Relaxed surfaces of Mg3Ti2O7 (Cmc21)

Miller indices refer to the conventional cell with roughly a = 17.9 Å, b = 5.2 Å, c = 5.4 Å. A slab's termination, or an adsorbate's site, needn't be the most stable one. Unless it was free, the lattice is the bulk crystal's, which may come from another functional.

A (110) slab (18 Mg, 42 O and 12 Ti atoms), relaxed in r2SCAN:
72
Lattice="5.3164 0 0 0 9.2288 0 0 0 30.1728" pbc="T T F"
O 4.838 6.253 7.677
O 2.549 4.459 7.982
Mg 0.611 4.674 8.181
O 2.517 7.857 8.214
Ti 3.214 6.081 8.443
O 4.8 0.257 8.712
Mg 0.557 7.711 8.718
Ti 3.171 9.214 9.406
O 5.181 3.505 9.574
O 1.233 5.975 9.651
O 2.505 1.676 9.762
Mg 0.485 1.611 9.872
Mg 3.143 3.589 9.894
O 3.801 5.702 10.169
O 1.292 8.558 10.408
Ti 0.27 5.048 10.945
O 3.771 8.434 11.004
Mg 2.542 6.818 11.387
O 1.83 4.124 11.559
O 5.205 1.251 11.749
Ti 0.301 8.58 11.914
O 0.48 6.571 12.094
O 4.536 4.072 12.318
Mg 3.307 0.766 12.431
Mg 0.601 2.689 12.918
O 1.768 8.789 13.068
Ti 2.949 4.219 13.256
O 3.129 6.206 13.253
O 2.584 2.334 13.373
O 4.428 8.599 13.626
Mg 5.207 6.018 13.953
O 1.154 4.421 14.335
Ti 2.91 7.819 14.452
O 5.223 1.962 14.66
Mg 0.567 0.08 14.887
O 3.792 4.217 15.001
O 1.134 7.11 15.172
Mg 3.226 2.018 15.286
O 2.564 0.137 15.513
Ti 0.252 3.508 15.721
O 3.812 6.906 15.838
Mg 2.549 5.309 16.22
O 1.769 2.728 16.547
O 5.242 8.994 16.8
O 0.47 5.121 16.92
Ti 0.291 7.108 16.917
O 4.426 2.538 17.105
Mg 3.259 8.639 17.255
Mg 0.649 1.332 17.742
O 1.878 7.255 17.855
O 3.138 4.756 18.079
Ti 2.959 2.747 18.259
O 2.547 0.848 18.424
O 4.488 7.203 18.613
Mg 5.2 4.509 18.786
O 1.113 2.893 19.169
Ti 2.928 6.279 19.228
O 3.95 2.769 19.765
O 1.142 5.625 20.004
Mg 3.143 0.487 20.301
Mg 0.484 7.738 20.279
O 5.163 0.423 20.411
O 3.891 5.352 20.522
O 2.523 7.822 20.599
Ti 0.513 2.113 20.767
O 2.142 1.841 21.46
Mg 3.215 3.616 21.455
Ti 0.556 5.246 21.73
O 5.175 3.47 21.959
Mg 3.269 6.654 21.992
O 5.208 6.868 22.191
O 2.18 5.074 22.496

A (100) slab (12 Mg, 28 O and 8 Ti atoms), relaxed in r2SCAN with the first 20 atoms held:
48
Lattice="5.1305 0 0 0 5.3164 0 0 0 31.0155" pbc="T T F"
O 4.475 2.601 12.559
O 0.656 5.259 12.559
Mg 3.881 0.613 12.767
Mg 1.25 3.271 12.767
O 2.244 1.837 13.868
O 2.886 4.495 13.868
Ti 1.242 0.303 14.334
Ti 3.889 2.961 14.334
O 4.73 1.148 14.8
O 0.401 3.806 14.8
O 1.869 0.56 16.215
Mg 1.328 2.648 16.215
O 3.262 3.219 16.215
Mg 3.802 5.306 16.215
O 4.73 1.148 17.63
O 0.401 3.806 17.63
Ti 1.242 0.303 18.097
Ti 3.889 2.961 18.097
O 2.244 1.837 18.562
O 2.886 4.495 18.562
O 4.48 0.657 7.398
O 0.65 3.315 7.398
Mg 3.998 2.557 7.679
Mg 1.133 5.215 7.679
O 2.211 1.307 8.619
O 2.919 3.965 8.619
Ti 3.87 0.256 9.12
Ti 1.261 2.914 9.12
O 4.742 2.029 9.628
O 0.389 4.687 9.628
Mg 1.375 0.652 10.857
Mg 3.755 3.311 10.857
O 1.88 2.648 10.976
O 3.25 5.306 10.976
Mg 3.872 0.62 19.643
Mg 1.258 3.278 19.643
O 4.488 2.598 19.87
O 0.643 5.256 19.87
O 1.972 2.606 21.377
O 3.159 5.265 21.377
Mg 1.205 0.522 21.709
Mg 3.926 3.18 21.709
O 4.899 1.676 22.731
O 0.231 4.334 22.731
Ti 3.681 0.257 23.086
Ti 1.449 2.915 23.086
O 2.231 1.206 23.62
O 2.9 3.864 23.62

A (010) slab (24 Mg, 56 O and 16 Ti atoms), relaxed in r2SCAN with the first 40 atoms held:
96
Lattice="5.3164 0 0 0 17.7302 0 0 0 24.3186" pbc="T T F"
O 5.259 3.656 10.25
O 5.259 14.074 10.25
O 3.219 8.865 10.291
Ti 0.303 1.882 10.836
Mg 3.271 3.448 10.844
Mg 5.306 8.865 10.831
Mg 3.271 14.282 10.844
Ti 0.303 15.849 10.836
Mg 2.648 0 10.922
Mg 0.613 5.417 10.91
Ti 2.961 6.984 10.918
Ti 2.961 10.747 10.918
Mg 0.613 12.313 10.91
O 0.56 0 11.463
O 2.601 5.209 11.503
O 2.601 12.521 11.503
O 1.837 2.347 11.838
O 1.148 7.45 11.759
O 1.148 10.28 11.759
O 1.837 15.383 11.838
O 4.495 2.347 12.48
O 4.495 15.383 12.48
O 3.806 7.45 12.56
O 3.806 10.28 12.56
O 5.259 5.209 12.815
O 5.259 12.521 12.815
O 3.219 0 12.856
Mg 5.306 0 13.396
Mg 3.271 5.417 13.409
Ti 0.303 6.984 13.401
Ti 0.303 10.747 13.401
Mg 3.271 12.313 13.409
Ti 2.961 1.882 13.483
Mg 0.613 3.448 13.475
Mg 2.648 8.865 13.488
Mg 0.613 14.282 13.475
Ti 2.961 15.849 13.483
O 0.56 8.865 14.028
O 2.601 3.656 14.069
O 2.601 14.074 14.069
O 4.755 1.772 7.495
O 4.755 15.958 7.495
O 2.546 0 7.578
O 3.793 7.335 7.574
O 3.793 10.395 7.574
O 5.251 5.191 7.746
O 5.251 12.539 7.746
Mg 0.536 0 8.04
Mg 3.171 5.428 8.082
Mg 3.171 12.302 8.082
Ti 3.158 1.7 8.283
Mg 0.532 3.362 8.32
O 2.587 3.525 8.303
Ti 0.07 6.931 8.331
Mg 2.762 8.865 8.332
Ti 0.07 10.799 8.331
O 2.587 14.206 8.303
Mg 0.532 14.369 8.32
Ti 3.158 16.03 8.283
O 0.726 8.865 8.477
O 1.23 1.467 9.298
O 1.881 6.448 9.294
O 1.881 11.283 9.294
O 1.23 16.263 9.298
O 3.778 1.45 10.012
O 4.607 6.637 10.018
O 4.607 11.093 10.018
O 3.778 16.28 10.012
O 1.12 1.45 14.306
O 1.949 6.637 14.301
O 1.949 11.093 14.301
O 1.12 16.28 14.306
O 3.888 1.467 15.02
O 4.539 6.448 15.025
O 4.539 11.283 15.025
O 3.888 16.263 15.02
O 3.385 8.865 15.842
Ti 0.5 1.7 16.035
Mg 3.19 3.362 15.998
O 5.246 3.525 16.016
Ti 2.728 6.931 15.987
Mg 0.103 8.865 15.986
Ti 2.728 10.799 15.987
O 5.246 14.206 16.016
Mg 3.19 14.369 15.998
Ti 0.5 16.03 16.035
Mg 0.513 5.428 16.237
Mg 0.513 12.302 16.237
Mg 3.195 0 16.278
O 2.592 5.191 16.572
O 2.592 12.539 16.572
O 5.204 0 16.74
O 1.135 7.335 16.745
O 1.135 10.395 16.745
O 2.097 1.772 16.824
O 2.097 15.958 16.824
